Relaxed structures from a DFT study of the intrinsic stacking fault on (111) in a random zinc-blende Ga0.833In0.167As alloy

They can include metastable forms and reference structures, such as a clean host or a free molecule. Learned potentials proposed many of the starting structures, and made any amorphous part.

The alloy (As72Ga60In12), relaxed in r2SCAN:
144
Lattice="12.1802 -7.0322 0 0 14.0645 0 0 -2.3441 19.9212" pbc="T T T"
In 0.022 4.725 0.324
Ga 4.048 -2.33 0.421
Ga 8.055 -2.327 0.434
Ga 2.107 1.121 0.358
Ga 6.091 1.177 0.425
Ga 10.147 1.241 0.376
Ga 8.1 4.639 0.427
Ga 4.078 4.682 0.426
Ga 2.046 8.244 0.416
In 10.13 8.151 0.426
Ga 0.036 11.707 0.418
Ga 6.017 8.19 0.462
As 2.149 1.092 2.815
As 10.171 1.313 2.831
As 8.019 -2.405 2.891
As 4.047 -2.335 2.886
As 6.115 1.176 2.898
As 0.096 4.746 2.91
As 4.075 4.683 2.904
As 8.115 4.68 2.89
As 2.028 8.226 2.892
As 6.035 8.196 2.92
As 0.014 11.752 2.894
As 10.037 -5.921 3.023
Ga 2.048 -1.189 3.721
Ga 6.058 -1.161 3.716
Ga 4.079 2.328 3.691
Ga 8.135 2.363 3.69
Ga 10.139 5.81 3.75
Ga 2.07 5.887 3.717
Ga 6.104 5.862 3.68
Ga 0.02 9.421 3.716
Ga 4.032 9.406 3.693
Ga 8.041 -4.711 3.775
In 10.121 -1.126 3.773
In 0.048 2.302 3.774
As 8.254 2.281 6.143
As 6.206 5.922 6.12
As 4.034 9.515 6.14
As 2.015 -1.172 6.197
As 6.091 -1.126 6.192
As 3.95 2.283 6.154
As 1.922 5.785 6.168
As 10.188 5.828 6.215
As 0.024 9.364 6.198
As 8.109 -4.666 6.251
As 12.167 -4.732 6.37
As 10.135 -1.195 6.384
Ga 6.064 -3.463 6.977
Ga 4.031 -0.02 7.024
In 6.11 3.485 7.023
Ga 10.197 3.502 7.039
Ga 8.19 7.04 7.015
In 4.036 7.055 7.015
Ga 2.009 10.576 7.026
Ga 10.152 -3.547 7.1
Ga 0.013 -0.043 7.071
Ga 8.116 0.016 7.052
Ga 12.172 0.003 7.056
Ga 2.003 3.486 7.068
As 5.949 -3.454 9.412
As 10.257 -3.597 9.546
As 0.055 -0.053 9.53
As 4.045 0.025 9.503
As 12.179 0.002 9.52
As 8.101 0.18 9.5
As 2.057 3.494 9.533
As 10.179 3.527 9.515
As 8.226 6.962 9.482
As 2.012 10.538 9.508
As 6.08 3.562 9.636
As 3.936 6.961 9.614
Ga 10.223 -5.937 10.332
Ga 3.997 -2.306 10.336
In 8.106 -2.307 10.299
Ga 10.181 1.211 10.32
Ga 0.058 4.692 10.336
Ga 2.03 1.167 10.361
Ga 6.04 1.22 10.358
Ga 4.025 4.661 10.418
Ga 8.159 4.661 10.389
Ga 1.986 8.217 10.384
In 6.09 8.193 10.394
Ga 0.018 11.701 10.364
As 10.173 -6.011 12.797
As 4.035 -2.333 12.829
As 5.956 1.224 12.815
As 10.258 1.222 12.791
As 0.116 4.766 12.813
As 0.037 11.711 12.849
As 8.005 -2.404 12.891
As 2.001 1.178 12.855
As 8.121 4.644 12.878
As 4.044 4.699 12.879
As 2.061 8.242 12.858
As 6.082 8.193 13.016
In 10.188 -3.551 13.703
Ga 6.021 -3.508 13.729
Ga 0.017 -0.039 13.693
Ga 4.013 -0.004 13.677
In 8.105 0.05 13.733
Ga 2.046 3.515 13.704
Ga 6.04 3.516 13.664
Ga 10.203 3.52 13.662
Ga 4.026 7.016 13.704
Ga 8.14 6.988 13.666
Ga 0.057 7.082 13.673
Ga 2.048 10.556 13.69
As 5.952 3.443 16.133
As 10.286 3.45 16.134
As 8.236 7.088 16.104
As 6.093 -3.361 16.183
As 0.023 -0.011 16.19
As 4.058 -0.009 16.159
As 12.175 0.009 16.157
As 1.981 3.486 16.192
As 3.931 6.95 16.169
As 2.081 10.536 16.173
As 10.161 -3.477 16.322
As 8.132 0.046 16.353
Ga 10.191 -5.836 17.007
Ga 4.057 -2.314 17.018
Ga 2.056 1.147 16.982
Ga 10.196 1.178 17.043
Ga 3.987 4.641 17.025
In 8.115 4.638 16.981
Ga 0.016 4.737 17.01
Ga 1.995 8.203 17.02
In 6.063 8.223 17.003
Ga 0.068 11.702 16.985
Ga 8.126 -2.303 17.09
Ga 6.048 1.158 17.053
As 10.022 -5.821 19.442
As 2.15 1.094 19.439
As 4.117 -2.367 19.481
As 6.077 1.156 19.525
As 10.165 1.229 19.503
As 4.022 4.672 19.509
As 0.014 4.863 19.452
As 2.05 8.215 19.501
As 0.113 11.659 19.451
As 8.115 -2.327 19.556
As 7.965 4.6 19.577
As 6.054 8.184 19.614

The alloy (As72Ga60In12), relaxed in r2SCAN:
144
Lattice="12.1802 -7.0322 0 0 14.0645 0 2.03 1.172 19.9225" pbc="T T T"
In 12.203 -2.309 0.319
Ga 8.057 -2.325 0.433
Ga 2.111 1.116 0.351
Ga 6.091 1.174 0.425
Ga 10.146 1.244 0.379
Ga 8.102 4.641 0.427
Ga 4.081 4.681 0.424
Ga 12.212 4.673 0.423
Ga 2.044 8.243 0.42
In 10.135 8.157 0.426
Ga 4.048 11.735 0.42
Ga 6.018 8.192 0.459
As 2.146 1.086 2.81
As 10.168 1.31 2.835
As 8.019 -2.405 2.888
As 12.274 -2.292 2.905
As 6.113 1.171 2.897
As 4.073 4.679 2.904
As 8.115 4.676 2.891
As 12.192 4.714 2.899
As 2.026 8.223 2.897
As 6.033 8.192 2.916
As 4.041 11.725 2.884
As 10.037 8.141 3.023
Ga 6.053 -1.167 3.707
Ga 4.076 2.324 3.685
Ga 8.133 2.361 3.693
Ga 12.197 2.383 3.724
Ga 2.066 5.883 3.716
Ga 6.105 5.858 3.679
Ga 4.035 9.403 3.695
Ga 2.045 12.875 3.725
In 12.228 -4.733 3.776
In 10.124 -1.13 3.775
Ga 10.14 5.809 3.75
Ga 8.038 9.353 3.765
As 3.948 2.283 6.146
As 8.253 2.281 6.146
As 6.214 5.921 6.121
As 4.043 9.519 6.144
As 6.085 -1.127 6.179
As 12.206 2.331 6.208
As 1.92 5.788 6.168
As 10.192 5.831 6.214
As 8.106 9.405 6.236
As 2.013 12.902 6.204
As 12.165 -4.72 6.373
As 10.139 -1.191 6.387
Ga 4.036 -0.016 7.025
Ga 8.106 0.006 7.034
In 6.103 3.48 7.023
Ga 10.197 3.504 7.043
In 4.039 7.052 7.006
Ga 8.198 7.051 7.002
Ga 2.015 10.58 7.018
Ga 6.073 10.61 6.985
Ga 10.139 -3.545 7.097
Ga 12.174 0.002 7.079
Ga 2.008 3.49 7.066
Ga 12.187 7.003 7.08
As 5.966 10.62 9.425
As 10.229 -3.602 9.542
As 4.057 0.026 9.506
As 8.079 0.151 9.476
As 2.063 3.493 9.529
As 10.171 3.522 9.519
As 8.232 6.975 9.463
As 12.223 6.996 9.543
As 2.021 10.54 9.493
As 12.177 -0.008 9.551
As 6.066 3.545 9.637
As 3.935 6.947 9.603
Ga 12.222 -2.38 10.325
Ga 10.139 1.189 10.29
Ga 8.135 4.677 10.342
Ga 12.206 4.673 10.333
Ga 4.005 11.76 10.333
In 8.109 -2.303 10.38
Ga 2.043 1.167 10.353
Ga 6.057 1.208 10.385
Ga 4.023 4.658 10.44
Ga 10.206 8.14 10.376
Ga 2.003 8.223 10.376
In 6.087 8.188 10.363
As 10.037 1.113 12.743
As 12.203 -2.484 12.793
As 2.068 1.169 12.843
As 12.291 4.73 12.799
As 8.003 4.758 12.805
As 2.135 8.291 12.84
As 4.096 11.749 12.825
As 6.065 1.175 12.86
As 4.026 4.695 12.911
As 10.144 8.149 12.868
As 8.099 -2.36 13.003
As 6.092 8.228 12.975
Ga 10.166 -3.561 13.642
Ga 4.071 -0.006 13.687
Ga 8.078 0.011 13.691
In 12.189 -0.019 13.688
Ga 2.038 3.476 13.713
Ga 6.06 3.518 13.679
In 10.135 3.54 13.707
Ga 4.072 7.04 13.728
Ga 8.088 7.03 13.705
Ga 12.232 7.036 13.652
Ga 2.094 10.606 13.68
Ga 6.051 10.551 13.737
As 10.264 -3.463 16.086
As 12.317 6.967 16.127
As 4.111 -0.014 16.171
As 8.144 0.163 16.154
As 2.048 3.504 16.204
As 6.096 3.512 16.161
As 4.007 7.006 16.211
As 7.991 6.954 16.163
As 5.961 10.482 16.194
As 2.032 10.565 16.162
As 12.183 0.044 16.31
As 10.166 3.551 16.334
In 8.104 -2.313 16.999
Ga 12.213 -2.317 16.998
Ga 2.098 1.15 16.988
Ga 6.099 1.2 17
Ga 4.087 4.662 16.986
Ga 12.225 4.694 17.034
Ga 6.018 8.162 17.032
In 10.154 8.159 16.988
Ga 2.039 8.258 17.011
Ga 4.023 11.728 17.038
Ga 10.16 1.214 17.097
Ga 8.089 4.665 17.06
As 12.05 -2.3 19.435
As 4.182 4.608 19.441
As 2.144 1.108 19.453
As 6.152 1.145 19.469
As 8.113 4.669 19.53
As 12.193 4.745 19.499
As 6.052 8.19 19.514
As 2.041 8.381 19.454
As 4.078 11.733 19.512
As 8.087 -2.359 19.611
As 10.147 1.191 19.559
As 10 8.121 19.583

The alloy (As72Ga60In12), relaxed in r2SCAN:
144
Lattice="12.1802 -7.0322 0 0 14.0645 0 -2.03 1.172 19.9215" pbc="T T T"
In 0.022 4.723 0.321
Ga 4.043 -2.326 0.429
Ga 8.055 -2.326 0.432
Ga 2.119 1.118 0.353
Ga 6.088 1.174 0.429
Ga 10.146 1.238 0.376
Ga 8.1 4.639 0.427
Ga 4.083 4.684 0.425
Ga 2.046 8.246 0.421
In 10.129 8.154 0.42
Ga 0.038 11.7 0.416
Ga 6.016 8.189 0.462
As 2.159 1.086 2.812
As 10.172 1.308 2.832
As 8.021 -2.406 2.888
As 4.046 -2.335 2.892
As 6.115 1.171 2.903
As 0.1 4.741 2.907
As 4.08 4.681 2.906
As 8.117 4.674 2.891
As 2.033 8.224 2.896
As 6.035 8.193 2.92
As 0.016 11.744 2.893
As 10.037 8.141 3.017
Ga 6.059 -1.165 3.72
Ga 4.081 2.328 3.699
Ga 8.135 2.359 3.692
Ga 10.142 5.809 3.744
Ga 2.072 5.884 3.716
Ga 6.108 5.86 3.684
Ga 0.022 9.415 3.718
Ga 4.036 9.407 3.697
Ga 2.044 12.873 3.725
In 10.126 -1.13 3.767
In 0.053 2.294 3.762
Ga 8.04 9.354 3.768
As 8.249 2.282 6.147
As 6.208 5.929 6.126
As 4.036 9.527 6.146
As 8.104 -4.656 6.242
As 6.09 -1.123 6.197
As 3.946 2.289 6.163
As 1.92 5.79 6.167
As 10.185 5.831 6.208
As 0.026 9.36 6.2
As 2.004 12.897 6.201
As 10.136 -1.192 6.376
As -0.016 2.302 6.356
Ga 6.066 -3.455 6.997
Ga 4.026 -0.021 7.019
In 6.108 3.49 7.035
Ga 10.199 3.501 7.025
In 4.035 7.065 7.008
Ga 8.196 7.055 7.006
Ga 2.007 10.58 7.03
Ga 10.151 -3.546 7.079
Ga 8.12 0.013 7.055
Ga 1.992 3.492 7.068
Ga -0.011 7.03 7.064
Ga 0.001 14.028 7.075
As 5.958 10.614 9.44
As 10.255 -3.598 9.519
As 4.04 0.018 9.494
As 8.112 0.166 9.505
As 2.038 3.499 9.534
As 10.186 3.522 9.495
As -0.01 7.021 9.532
As 8.24 6.984 9.471
As 2.01 10.537 9.512
As 0.041 14.021 9.537
As 3.934 6.971 9.603
As 6.083 3.565 9.652
In 8.13 -2.317 10.331
Ga 2.03 1.169 10.344
Ga 6.044 1.204 10.332
Ga 10.183 1.217 10.332
Ga 8.182 4.683 10.344
Ga 0.027 4.677 10.365
Ga 4.009 4.671 10.396
Ga 1.974 8.21 10.38
In 6.095 8.182 10.397
Ga 10.22 8.157 10.365
Ga 0.012 11.706 10.353
Ga 3.993 11.755 10.353
As 5.978 1.101 12.773
As 2.009 1.181 12.83
As 10.259 1.247 12.808
As 3.928 4.742 12.844
As 8.244 4.744 12.811
As 0.039 11.741 12.834
As 10.191 -5.87 12.853
As 8.137 -2.495 12.931
As -0.026 4.695 12.86
As 2.013 8.224 12.852
As 4.042 11.701 12.852
As 6.089 8.156 13.018
Ga 10.186 -3.563 13.725
Ga 0.022 -0.007 13.676
Ga 4.005 -0.013 13.661
In 8.141 -0.008 13.716
Ga 1.984 3.51 13.685
In 6.084 3.539 13.706
Ga 10.219 3.559 13.675
Ga 0.018 7.038 13.693
Ga 3.989 7.032 13.695
Ga 8.192 7.033 13.707
Ga 2.012 10.539 13.673
Ga 6.068 10.522 13.691
As 6.174 -3.444 16.125
As 4.076 0.149 16.131
As 1.913 10.471 16.144
As 10.178 -3.532 16.214
As 0.054 -0.019 16.163
As 2.024 3.503 16.164
As 10.152 3.527 16.158
As -0.05 7.006 16.186
As 3.905 6.954 16.156
As 8.264 6.967 16.169
As 8.126 0.056 16.33
As 6.103 3.554 16.334
Ga 10.231 -5.883 17.004
In 4.015 -2.307 17.022
Ga 8.151 -2.312 16.996
Ga 2.039 1.19 16.994
Ga 10.169 1.226 17.012
Ga 0.028 4.667 16.991
Ga 8.166 4.685 17.045
Ga 1.949 8.166 17.027
In 6.075 8.159 16.978
Ga -0.024 11.717 17.011
Ga 6.088 1.214 17.09
Ga 4.018 4.663 17.052
As 7.99 -2.301 19.434
As 0.124 4.612 19.444
As -1.91 1.109 19.464
As 2.094 1.143 19.465
As 10.166 1.347 19.455
As 4.05 4.668 19.525
As 8.133 4.74 19.505
As 1.989 8.193 19.51
As 0.024 11.73 19.496
As 6.079 1.189 19.555
As 5.934 8.117 19.576
As 4.016 11.706 19.626

The alloy (As72Ga60In12), relaxed in r2SCAN:
144
Lattice="12.1802 -7.0322 0 0 14.0645 0 2.03 1.172 19.9219" pbc="T T T"
In 0.034 4.722 0.334
Ga 8.063 -2.321 0.423
Ga 2.107 1.114 0.369
Ga 6.1 1.176 0.419
Ga 10.155 1.245 0.387
Ga 8.11 4.643 0.442
Ga 4.092 4.68 0.419
Ga 12.201 4.667 0.404
Ga 2.035 8.235 0.409
In 10.138 8.161 0.426
Ga 4.037 11.73 0.448
Ga 6.017 8.19 0.47
As 2.147 1.088 2.826
As 10.175 1.314 2.84
As 8.023 -2.401 2.882
As 12.28 -2.29 2.918
As 6.12 1.172 2.893
As 4.083 4.679 2.9
As 8.121 4.678 2.903
As 12.19 4.715 2.885
As 2.026 8.221 2.889
As 6.035 8.192 2.928
As 4.041 11.725 2.907
As 10.041 8.148 3.023
Ga 6.06 -1.163 3.713
Ga 4.084 2.325 3.688
Ga 8.135 2.36 3.696
Ga 12.203 2.387 3.72
Ga 10.145 5.815 3.747
Ga 2.076 5.883 3.714
Ga 6.107 5.859 3.692
Ga 4.03 9.398 3.701
Ga 2.037 12.872 3.73
In 12.229 -4.732 3.79
In 10.124 -1.127 3.776
Ga 8.042 9.36 3.766
As 3.954 2.28 6.15
As 8.25 2.28 6.15
As 6.208 5.923 6.135
As 4.03 9.512 6.15
As 6.091 -1.124 6.187
As 12.202 2.33 6.201
As 1.923 5.781 6.164
As 10.19 5.837 6.208
As 8.107 9.413 6.239
As 2.001 12.892 6.21
As 12.165 -4.725 6.387
As 10.137 -1.192 6.388
Ga 4.029 -0.024 7.016
In 6.107 3.481 7.038
Ga 10.195 3.51 7.026
In 4.03 7.051 7.024
Ga 8.199 7.059 6.998
Ga 2.004 10.572 7.034
Ga 6.063 10.608 6.977
Ga 10.145 -3.541 7.109
Ga 8.115 0.011 7.057
Ga 12.178 -0.001 7.061
Ga 2.014 3.485 7.069
Ga 12.183 6.997 7.093
As 5.956 10.618 9.413
As 4.048 0.013 9.493
As 12.186 -0.007 9.527
As 8.106 0.165 9.508
As 2.077 3.489 9.533
As 10.174 3.541 9.495
As 8.244 6.995 9.459
As 2.005 10.53 9.516
As 10.248 -3.584 9.558
As 3.927 6.951 9.623
As 12.22 6.992 9.559
As 6.085 3.549 9.656
Ga 12.25 -2.361 10.327
In 8.102 -2.309 10.349
Ga 2.042 1.159 10.348
Ga 10.186 1.225 10.282
Ga 8.155 4.7 10.336
In 6.088 8.187 10.347
Ga 3.99 11.748 10.327
Ga 6.044 1.195 10.36
Ga 4.038 4.657 10.44
Ga 12.19 4.67 10.358
Ga 1.983 8.21 10.403
Ga 10.216 8.161 10.384
As 10.259 1.256 12.723
As 12.322 -2.411 12.786
As 2.035 1.141 12.824
As 5.978 1.1 12.807
As 12.184 4.695 12.827
As 8.12 4.84 12.788
As 4.001 11.692 12.807
As 7.982 -2.4 12.95
As 4.081 4.672 12.897
As 2.035 8.203 12.873
As 6.052 8.204 12.95
As 10.161 8.221 12.864
Ga 12.225 -4.708 13.648
In 10.186 -1.174 13.647
Ga 5.97 -1.194 13.681
Ga 4.031 2.322 13.676
In 8.103 2.377 13.668
Ga 12.215 2.376 13.676
Ga 2.073 5.86 13.701
Ga 6.086 5.876 13.702
Ga 10.17 5.87 13.65
Ga 8.085 9.329 13.69
Ga 4.037 9.389 13.696
Ga 2.017 12.881 13.657
As 12.294 -4.624 16.129
As 5.936 -1.096 16.143
As 10.148 5.693 16.113
As 8.007 9.305 16.127
As 2.002 12.895 16.147
As 10.255 -1.087 16.25
As 4.08 2.351 16.154
As 12.187 2.351 16.162
As 6.11 5.834 16.182
As 2.084 5.893 16.192
As 4.048 9.405 16.174
As 8.122 2.312 16.294
In 8.077 -2.316 17.023
Ga 12.238 -2.303 16.986
Ga 2.081 1.167 16.971
Ga 6.067 1.184 17.028
Ga 4.097 4.672 16.978
Ga 8.114 4.653 17.044
Ga 12.194 4.67 16.99
In 10.166 8.15 16.99
Ga 2.035 8.25 16.971
Ga 6.031 8.17 17.015
Ga 4.006 11.735 17.022
Ga 10.191 1.215 17.079
As 12.065 -2.295 19.434
As 2.145 1.109 19.448
As 4.191 4.603 19.446
As 2.032 8.37 19.435
As 6.145 1.136 19.5
As 8.134 4.674 19.526
As 12.177 4.736 19.476
As 6.051 8.191 19.511
As 4.075 11.728 19.51
As 10.166 1.201 19.554
As 10.001 8.12 19.592
As 8.074 11.706 19.638

The alloy (As72Ga60In12), relaxed in r2SCAN:
144
Lattice="12.1802 -7.0322 0 0 14.0645 0 -2.03 1.172 19.92" pbc="T T T"
In 0.027 4.715 0.332
Ga 4.039 -2.33 0.434
Ga 8.046 -2.316 0.436
Ga 2.123 1.106 0.376
Ga 6.095 1.17 0.413
Ga 10.141 1.245 0.383
Ga 8.097 4.645 0.437
Ga 4.102 4.676 0.421
Ga 2.05 8.246 0.429
In 10.126 8.164 0.411
Ga 0.033 11.703 0.414
Ga 6.013 8.19 0.469
As 2.155 1.082 2.83
As 10.166 1.313 2.837
As 8.017 -2.399 2.889
As 6.118 1.171 2.89
As 0.099 4.739 2.919
As 4.087 4.679 2.901
As 8.112 4.679 2.899
As 2.033 8.226 2.902
As 6.033 8.194 2.927
As 0.013 11.746 2.891
As 4.043 11.726 2.899
As 10.037 8.147 3.012
Ga 6.056 -1.161 3.719
Ga 4.088 2.325 3.692
Ga 8.131 2.361 3.695
Ga 10.142 5.814 3.741
Ga 2.079 5.882 3.714
Ga 6.106 5.862 3.695
Ga 0.02 9.417 3.72
Ga 4.034 9.404 3.709
Ga 2.042 12.868 3.734
In 10.123 -1.128 3.772
In 0.048 2.294 3.779
Ga 8.041 9.359 3.765
As 8.252 2.28 6.148
As 6.211 5.924 6.136
As 8.11 -4.652 6.238
As 6.093 -1.125 6.193
As 3.96 2.282 6.153
As 1.933 5.786 6.165
As 10.192 5.835 6.206
As 0.027 9.361 6.202
As 4.036 9.516 6.157
As 2.007 12.892 6.211
As 10.137 -1.193 6.382
As -0.012 2.303 6.376
Ga 6.066 -3.457 6.988
Ga 4.031 -0.023 7.019
In 6.112 3.483 7.042
Ga 10.197 3.506 7.025
In 4.04 7.055 7.034
Ga 8.2 7.06 6.997
Ga 2.007 10.575 7.041
Ga 10.15 -3.542 7.097
Ga 8.117 0.013 7.058
Ga 2.012 3.487 7.06
Ga -0.004 7.027 7.055
Ga 0.004 14.027 7.088
As 5.95 10.616 9.427
As 10.247 -3.588 9.544
As 4.043 0.017 9.494
As 8.1 0.166 9.51
As 2.066 3.494 9.523
As 10.171 3.53 9.495
As -0.005 7.018 9.518
As 8.238 6.995 9.457
As 2.001 10.534 9.524
As 3.939 6.96 9.636
As 0.037 14.022 9.554
As 6.085 3.552 9.659
In 8.107 -2.312 10.338
Ga 2.036 1.168 10.339
Ga 10.182 1.214 10.298
Ga 0.058 4.669 10.329
Ga 8.164 4.701 10.335
Ga 3.989 11.757 10.343
Ga 6.038 1.199 10.361
Ga 4.029 4.654 10.426
Ga 1.971 8.204 10.38
In 6.103 8.193 10.39
Ga 10.212 8.159 10.367
Ga -0.002 11.702 10.358
As 10.259 1.238 12.746
As 10.165 -5.841 12.842
As 5.974 1.104 12.807
As 2.031 1.154 12.812
As 0.128 4.616 12.793
As 8.14 4.844 12.785
As 2.016 8.188 12.838
As -0.013 11.728 12.827
As 4.009 11.705 12.827
As 8.006 -2.402 12.935
As 4.07 4.662 12.879
As 6.085 8.211 13.004
Ga 0.033 2.316 13.648
Ga 4.009 9.372 13.643
Ga 1.995 12.898 13.631
Ga 6.013 -1.191 13.677
In 10.189 -1.186 13.712
Ga 4.024 2.32 13.687
In 8.099 2.381 13.661
Ga 6.082 5.844 13.671
Ga 2.066 5.851 13.682
Ga 10.171 5.899 13.676
Ga 0.039 9.408 13.672
Ga 8.14 9.352 13.737
As 6.173 -1.097 16.134
As 0.026 2.359 16.135
As 6.096 5.681 16.129
As 3.918 9.323 16.09
As 1.894 12.969 16.103
As 8.246 -4.633 16.195
As 4.057 2.309 16.173
As 2.044 5.848 16.168
As 10.129 5.863 16.162
As -0.013 9.398 16.158
As 10.216 -1.134 16.335
As 8.132 2.345 16.284
Ga 10.225 -5.869 16.992
In 4.021 -2.309 17.013
Ga 8.148 -2.294 16.987
Ga 2.02 1.187 16.984
Ga 6.096 1.193 17.046
Ga 10.175 1.227 17.038
Ga 4.047 4.639 17.007
Ga 0.06 4.662 17.01
Ga 8.14 4.679 17.031
Ga 1.966 8.178 17.014
In 6.076 8.154 16.969
Ga -0.036 11.732 17
As 7.977 -2.282 19.435
As -1.908 1.114 19.464
As 2.092 1.136 19.467
As 6.088 1.191 19.531
As 10.165 1.348 19.485
As 0.14 4.595 19.47
As 4.07 4.66 19.5
As 8.12 4.749 19.503
As 1.99 8.188 19.509
As 0.021 11.729 19.496
As 5.927 8.119 19.577
As 4.014 11.705 19.627

The alloy (As72Ga60In12), relaxed in r2SCAN:
144
Lattice="12.1802 -7.0322 0 0 14.0645 0 0 -2.3441 19.9214" pbc="T T T"
In 0.031 4.71 0.341
In 10.138 -5.894 0.418
Ga 4.041 -2.336 0.431
Ga 8.055 -2.322 0.419
Ga 2.111 1.114 0.364
Ga 6.093 1.166 0.426
Ga 10.149 1.23 0.379
Ga 8.098 4.644 0.443
Ga 4.088 4.675 0.419
Ga 2.046 8.235 0.418
Ga 0.035 11.705 0.421
Ga 6.014 8.194 0.473
As 2.152 1.086 2.822
As 10.17 1.305 2.835
As 8.021 -2.405 2.877
As 4.043 -2.341 2.895
As 6.12 1.168 2.897
As 0.099 4.736 2.925
As 4.082 4.678 2.9
As 8.113 4.679 2.905
As 2.028 8.221 2.894
As 6.031 8.194 2.931
As 0.014 11.748 2.896
As 10.041 -5.917 3.017
Ga 2.044 -1.192 3.731
Ga 6.059 -1.166 3.713
Ga 4.086 2.326 3.691
Ga 8.135 2.36 3.695
Ga 10.142 5.815 3.746
Ga 2.077 5.882 3.716
Ga 6.104 5.86 3.696
Ga 0.019 9.416 3.718
Ga 4.029 9.402 3.703
Ga 8.042 -4.707 3.764
In 10.121 -1.132 3.773
In 0.051 2.292 3.786
As 8.253 2.285 6.148
As 6.208 5.926 6.14
As 8.108 -4.651 6.237
As 2.006 -1.168 6.208
As 6.091 -1.121 6.187
As 3.959 2.288 6.153
As 1.931 5.787 6.166
As 10.19 5.841 6.21
As 0.023 9.365 6.202
As 4.031 9.519 6.151
As 12.165 -4.726 6.381
As 10.136 -1.188 6.383
Ga 6.064 -3.455 6.975
Ga 4.03 -0.019 7.015
Ga 10.197 3.512 7.031
In 4.036 7.059 7.032
Ga 8.197 7.061 7.004
Ga 2.005 10.578 7.036
Ga 10.147 -3.538 7.098
Ga 0.005 -0.035 7.093
Ga 8.115 0.017 7.054
Ga 12.179 -0.003 7.055
Ga 2.01 3.486 7.062
In 6.113 3.485 7.05
As 5.952 -3.451 9.41
As 10.246 -3.585 9.544
As 4.041 0.015 9.49
As 8.102 0.168 9.504
As 2.064 3.485 9.524
As 10.175 3.534 9.503
As 0.005 7.015 9.518
As 8.239 6.992 9.468
As 2.005 10.531 9.519
As 0.039 -0.045 9.559
As 3.94 6.954 9.633
As 6.09 3.544 9.671
Ga 3.995 -2.31 10.327
In 8.1 -2.307 10.326
Ga 10.19 1.212 10.281
Ga 0.06 4.666 10.331
Ga 10.216 -5.901 10.369
Ga 2.035 1.162 10.354
Ga 6.035 1.186 10.365
Ga 4.026 4.648 10.418
Ga 8.166 4.7 10.361
Ga 1.98 8.206 10.388
In 6.098 8.198 10.38
Ga 0.009 11.7 10.366
As 10.269 1.239 12.723
As 10.168 -5.825 12.842
As 4.017 -2.358 12.807
As 5.963 1.085 12.814
As 2.028 1.15 12.833
As 0.126 4.62 12.795
As 8.138 4.849 12.819
As 0.006 11.731 12.838
As 7.991 -2.388 12.92
As 4.058 4.662 12.864
As 2.027 8.2 12.851
As 6.072 8.233 12.991
In 8.099 2.354 13.628
Ga 6.052 5.871 13.645
Ga 8.13 -4.695 13.71
Ga 2.028 -1.178 13.651
Ga 6 -1.208 13.714
In 10.175 -1.182 13.687
Ga 0.036 2.327 13.675
Ga 4.027 2.325 13.686
Ga 2.063 5.86 13.679
Ga 10.195 5.916 13.67
Ga 0.037 9.404 13.674
Ga 4.011 9.401 13.672
As 2.051 -1.161 16.136
As 5.964 5.781 16.09
As 10.263 5.922 16.145
As 3.915 9.459 16.135
As 8.23 -4.62 16.158
As 6.074 -1.202 16.195
As 8.12 2.166 16.235
As 4.071 2.322 16.17
As 12.148 2.347 16.161
As 0.059 2.376 16.173
As 2.022 5.882 16.162
As 10.171 -1.162 16.303
Ga 10.208 -5.814 16.965
Ga 4.042 -2.324 17.007
Ga 8.131 -2.321 17.046
Ga 6.061 1.117 17.046
Ga 2.065 1.154 16.97
Ga 0.029 4.716 17.004
Ga 3.999 4.653 17.011
In 8.12 4.65 17.002
Ga 1.983 8.218 17.01
In 6.058 8.225 16.995
Ga 0.059 11.717 16.972
Ga 10.179 1.163 17.065
As 10.027 -5.801 19.416
As 2.157 1.085 19.44
As 0.117 11.659 19.449
As 4.117 -2.378 19.483
As 8.116 -2.325 19.531
As 6.091 1.142 19.528
As 10.157 1.226 19.529
As 4.026 4.671 19.508
As 0.018 4.844 19.459
As 2.047 8.208 19.502
As 7.966 4.612 19.602
As 6.047 8.186 19.615
